Relaxed structures: Fd-3m Si(110) on P-31m SrSb2O6(11-20)

5 cells of Si(110) on 2 of SrSb2O6(11-20), with [001] along [0001]; the film is strained by −1.5% and −4.6% in the plane and +1.7% along its normal. The learned potential PET-MAD placed the film on the substrate, for up to three pairs of terminations. DFT then relaxed up to 6 Å on each side of the interface, with the rest of the substrate held and the rest of the film rigid, and the same atoms of each slab alone.

The interface (H10O84Sb28Si120Sr14), relaxed in r2SCAN+rVV10:
256
Lattice="5.3474 0 0 0 18.3115 0 0 0 56" pbc="T T F"
O 1.588 1.703 7.083
O 1.588 7.448 7.08
O 1.588 10.859 7.083
O 1.588 16.604 7.08
O 1.15 4.577 7.664
O 1.15 13.732 7.664
Sb 2.303 3.039 8.146
Sb 2.304 6.115 8.144
Sr 0.118 9.154 8.095
Sb 2.303 12.195 8.146
Sb 2.304 15.27 8.144
Sr 0.118 18.309 8.095
O 3.579 4.576 8.41
O 3.579 13.732 8.41
O 3.697 1.841 9.072
O 3.698 7.312 9.071
O 3.697 10.996 9.072
O 3.698 16.468 9.071
O 1.461 2.849 9.906
O 1.457 6.308 9.901
O 1.461 12.005 9.906
O 1.457 15.464 9.901
O 1.571 -0.001 10.113
O 1.571 9.155 10.113
Sr 5.216 4.577 10.668
Sr 5.216 13.733 10.668
Sb 2.681 1.53 10.77
Sb 2.68 7.623 10.768
Sb 2.681 10.686 10.77
Sb 2.68 16.779 10.768
O 3.814 9.153 11.371
O 3.814 18.309 11.371
O 3.788 2.849 11.769
O 3.786 6.303 11.768
O 3.788 12.005 11.769
O 3.786 15.459 11.768
O 1.566 1.726 12.423
O 1.566 7.43 12.423
O 1.566 10.881 12.423
O 1.566 16.586 12.423
O 1.566 4.578 12.769
O 1.566 13.734 12.769
Sr 0 0 13.419
Sb 2.674 3.052 13.419
Sb 2.674 6.104 13.419
Sr 0 9.156 13.419
Sb 2.674 12.208 13.419
Sb 2.674 15.26 13.419
O 3.781 4.578 14.07
O 3.781 13.734 14.07
O 3.781 1.726 14.415
O 3.781 7.43 14.415
O 3.781 10.881 14.415
O 3.781 16.586 14.415
O 1.566 2.852 15.066
O 1.566 6.303 15.066
O 1.566 12.008 15.066
O 1.566 15.459 15.066
O 1.566 0 15.412
O 1.566 9.156 15.412
Sb 2.674 1.526 16.062
Sr 0 4.578 16.062
Sb 2.674 7.63 16.062
Sb 2.674 10.682 16.062
Sr 0 13.734 16.062
Sb 2.674 16.786 16.062
O 3.781 0 16.713
O 3.781 9.156 16.713
O 3.781 2.852 17.058
O 3.781 6.303 17.058
O 3.781 12.008 17.058
O 3.781 15.459 17.058
O 1.566 1.726 17.709
O 1.566 7.43 17.709
O 1.566 10.881 17.709
O 1.566 16.586 17.709
O 1.566 4.578 18.055
O 1.566 13.734 18.055
Sr 0 0 18.705
Sb 2.674 3.052 18.705
Sb 2.674 6.104 18.705
Sr 0 9.156 18.705
Sb 2.674 12.208 18.705
Sb 2.674 15.26 18.705
O 3.781 4.578 19.356
O 3.781 13.734 19.356
O 3.718 1.698 19.736
O 3.796 7.388 19.67
O 3.796 10.923 19.67
O 3.718 16.614 19.735
O 1.543 2.889 20.371
O 1.577 6.269 20.357
O 1.578 12.043 20.358
O 1.543 15.423 20.372
O 1.508 9.156 20.719
O 1.423 0 20.909
Sb 2.691 7.596 21.3
Sb 2.692 10.716 21.3
Sb 2.624 1.587 21.402
Sb 2.625 16.726 21.402
Sr 0.052 4.648 21.558
O 3.8 9.156 21.634
Sr 0.053 13.664 21.558
O 3.672 0.001 21.962
O 3.816 2.849 22.442
O 3.817 15.464 22.442
O 3.926 6.551 22.484
O 3.929 11.76 22.484
O 1.632 7.464 22.921
O 1.633 10.849 22.921
O 1.584 1.878 23.077
Sr 0.076 9.157 23.145
O 1.585 16.434 23.077
O 1.972 4.781 23.421
O 1.975 13.531 23.42
Sr 0.064 0 23.472
Sb 2.761 3.093 24.173
Sb 2.815 6.477 24.221
Sb 2.817 11.835 24.222
Sb 2.762 15.219 24.173
O 4.246 1.82 24.913
O 4.184 5.048 24.893
O 4.131 7.924 24.927
O 4.134 10.389 24.928
O 4.186 13.264 24.892
O 4.247 16.492 24.913
Si 4.777 9.155 25.917
Si 1.368 0.001 26.161
Si 5.231 5.353 26.177
Si 1.145 7.299 26.187
Si 1.147 11.013 26.188
Si 5.233 12.959 26.177
Si 5.165 1.72 26.305
Si 5.166 16.592 26.305
Si 1.243 3.511 26.394
Si 1.244 14.801 26.394
Si 2.516 7.281 28.122
Si 3.885 9.156 28.115
Si 2.517 11.032 28.122
Si 2.437 0 28.215
Si 3.961 5.47 28.181
Si 3.962 12.843 28.181
Si 3.89 1.787 28.253
Si 2.567 3.65 28.287
Si 2.568 14.663 28.286
Si 3.891 16.526 28.253
Si 1.263 7.331 30.12
Si 5.194 9.156 30.093
Si 1.264 10.981 30.12
Si 1.234 0.001 30.19
Si 5.2 1.822 30.173
Si 1.216 3.668 30.183
Si 5.207 5.513 30.155
Si 5.207 12.8 30.155
Si 1.217 14.644 30.183
Si 5.2 16.49 30.173
Si 2.528 0 32.107
Si 3.916 1.832 32.107
Si 2.528 3.663 32.107
Si 3.916 5.495 32.107
Si 2.528 7.325 32.107
Si 3.916 9.157 32.107
Si 2.528 10.987 32.107
Si 3.916 12.819 32.107
Si 2.528 14.649 32.107
Si 3.916 16.482 32.107
Si 1.242 0.001 34.06
Si 5.202 1.831 34.061
Si 1.242 3.663 34.06
Si 5.202 5.494 34.061
Si 1.242 7.326 34.06
Si 5.202 9.156 34.061
Si 1.242 10.988 34.06
Si 5.202 12.818 34.061
Si 1.242 14.65 34.06
Si 5.202 16.48 34.061
Si 2.528 0 36.014
Si 3.916 1.832 36.014
Si 2.528 3.663 36.014
Si 3.916 5.495 36.014
Si 2.528 7.325 36.014
Si 3.916 9.157 36.014
Si 2.528 10.987 36.014
Si 3.916 12.819 36.014
Si 2.528 14.649 36.014
Si 3.916 16.482 36.014
Si 1.242 0.001 37.967
Si 5.202 1.831 37.968
Si 1.242 3.663 37.967
Si 5.202 5.494 37.968
Si 1.242 7.326 37.967
Si 5.202 9.156 37.968
Si 1.242 10.988 37.967
Si 5.202 12.818 37.968
Si 1.242 14.65 37.967
Si 5.202 16.48 37.968
Si 2.528 0 39.921
Si 3.916 1.832 39.921
Si 2.528 3.663 39.921
Si 3.916 5.495 39.921
Si 2.528 7.325 39.921
Si 3.916 9.157 39.921
Si 2.528 10.987 39.921
Si 3.916 12.819 39.921
Si 2.528 14.649 39.921
Si 3.916 16.482 39.921
Si 1.242 0.001 41.874
Si 5.202 1.831 41.875
Si 1.242 3.663 41.874
Si 5.202 5.494 41.875
Si 1.242 7.326 41.874
Si 5.202 9.156 41.875
Si 1.242 10.988 41.874
Si 5.202 12.818 41.875
Si 1.242 14.65 41.874
Si 5.202 16.48 41.875
Si 2.529 0.004 43.821
Si 3.914 1.835 43.821
Si 2.529 3.666 43.821
Si 3.914 5.498 43.821
Si 2.529 7.328 43.821
Si 3.914 9.16 43.821
Si 2.529 10.991 43.821
Si 3.914 12.822 43.821
Si 2.529 14.653 43.821
Si 3.914 16.485 43.821
Si 1.243 0.006 45.768
Si 5.196 1.838 45.77
Si 1.243 3.669 45.768
Si 5.196 5.5 45.77
Si 1.243 7.331 45.768
Si 5.196 9.162 45.77
Si 1.243 10.993 45.768
Si 5.196 12.825 45.77
Si 1.243 14.656 45.768
Si 5.196 16.487 45.77
Si 2.528 0.01 47.716
Si 3.908 1.841 47.716
Si 2.528 3.672 47.716
Si 3.908 5.504 47.716
Si 2.528 7.334 47.716
Si 3.908 9.166 47.716
Si 2.528 10.997 47.716
Si 3.908 12.828 47.716
Si 2.528 14.659 47.716
Si 3.908 16.491 47.716
H 1.62 0.01 48.902
H 4.815 1.844 48.903
H 1.62 3.672 48.902
H 4.815 5.506 48.903
H 1.62 7.334 48.902
H 4.815 9.168 48.903
H 1.62 10.997 48.902
H 4.815 12.831 48.903
H 1.62 14.659 48.902
H 4.815 16.493 48.903

The strained slab of Fd-3m Si(110) alone (H10Si120), relaxed in r2SCAN+rVV10:
130
Lattice="5.3474 0 0 0 18.3115 0 0 0 36" pbc="T T F"
Si 4.902 1.827 6.487
Si 4.902 5.489 6.487
Si 4.903 9.152 6.487
Si 4.902 12.814 6.487
Si 4.902 16.476 6.487
Si 0.691 3.658 7.325
Si 0.691 7.32 7.325
Si 0.691 10.983 7.325
Si 0.691 14.645 7.325
Si 0.691 18.307 7.324
Si 3.933 1.825 8.669
Si 3.933 5.488 8.669
Si 3.933 9.15 8.669
Si 3.933 12.812 8.669
Si 3.933 16.475 8.668
Si 2.484 3.657 8.788
Si 2.484 7.319 8.788
Si 2.484 10.981 8.788
Si 2.484 14.643 8.788
Si 2.484 18.306 8.787
Si 5.141 1.826 10.698
Si 1.209 3.657 10.748
Si 5.141 5.488 10.698
Si 1.209 7.319 10.748
Si 5.141 9.15 10.698
Si 1.209 10.982 10.748
Si 5.141 12.813 10.698
Si 1.209 14.644 10.748
Si 5.141 16.475 10.698
Si 1.209 18.306 10.748
Si 3.886 1.826 12.687
Si 2.499 3.656 12.687
Si 3.886 5.488 12.687
Si 2.499 7.318 12.687
Si 3.886 9.15 12.687
Si 2.499 10.98 12.687
Si 3.886 12.813 12.687
Si 2.499 14.643 12.687
Si 3.886 16.475 12.687
Si 2.499 18.305 12.687
Si 5.172 1.825 14.641
Si 1.213 3.657 14.641
Si 5.172 5.487 14.641
Si 1.213 7.319 14.641
Si 5.172 9.149 14.641
Si 1.213 10.981 14.641
Si 5.172 12.812 14.641
Si 1.213 14.644 14.641
Si 5.172 16.474 14.641
Si 1.213 18.306 14.641
Si 3.886 1.826 16.594
Si 2.499 3.656 16.595
Si 3.886 5.488 16.594
Si 2.499 7.318 16.595
Si 3.886 9.15 16.594
Si 2.499 10.98 16.595
Si 3.886 12.813 16.594
Si 2.499 14.643 16.595
Si 3.886 16.475 16.594
Si 2.499 18.305 16.595
Si 5.172 1.825 18.548
Si 1.213 3.657 18.548
Si 5.172 5.487 18.548
Si 1.213 7.319 18.548
Si 5.172 9.149 18.548
Si 1.213 10.981 18.548
Si 5.172 12.812 18.548
Si 1.213 14.644 18.548
Si 5.172 16.474 18.548
Si 1.213 18.306 18.548
Si 3.886 1.826 20.501
Si 2.499 3.656 20.502
Si 3.886 5.488 20.501
Si 2.499 7.318 20.502
Si 3.886 9.15 20.501
Si 2.499 10.98 20.502
Si 3.886 12.813 20.501
Si 2.499 14.643 20.502
Si 3.886 16.475 20.501
Si 2.499 18.305 20.502
Si 5.172 1.825 22.455
Si 1.213 3.657 22.455
Si 5.172 5.487 22.455
Si 1.213 7.319 22.455
Si 5.172 9.149 22.455
Si 1.213 10.981 22.455
Si 5.172 12.812 22.455
Si 1.213 14.644 22.455
Si 5.172 16.474 22.455
Si 1.213 18.306 22.455
Si 3.885 1.829 24.401
Si 2.5 3.659 24.401
Si 3.885 5.491 24.401
Si 2.5 7.322 24.401
Si 3.885 9.153 24.401
Si 2.5 10.984 24.401
Si 3.885 12.816 24.401
Si 2.5 14.646 24.401
Si 3.885 16.478 24.401
Si 2.5 18.309 24.401
Si 1.214 0 26.349
Si 1.214 3.662 26.349
Si 1.214 7.324 26.349
Si 1.214 10.987 26.349
Si 1.214 14.649 26.349
Si 5.167 1.831 26.35
Si 5.167 5.493 26.35
Si 5.167 9.155 26.35
Si 5.167 12.818 26.35
Si 5.167 16.48 26.35
Si 2.499 0.003 28.296
Si 3.879 1.835 28.297
Si 2.499 3.665 28.296
Si 3.879 5.497 28.297
Si 2.499 7.328 28.296
Si 3.879 9.159 28.297
Si 2.499 10.99 28.296
Si 3.879 12.822 28.297
Si 2.499 14.652 28.296
Si 3.879 16.484 28.297
H 1.591 0.003 29.483
H 4.786 1.837 29.483
H 1.591 3.665 29.483
H 4.786 5.499 29.483
H 1.591 7.328 29.483
H 4.786 9.162 29.483
H 1.591 10.99 29.483
H 4.786 12.824 29.483
H 1.591 14.652 29.483
H 4.786 16.486 29.483
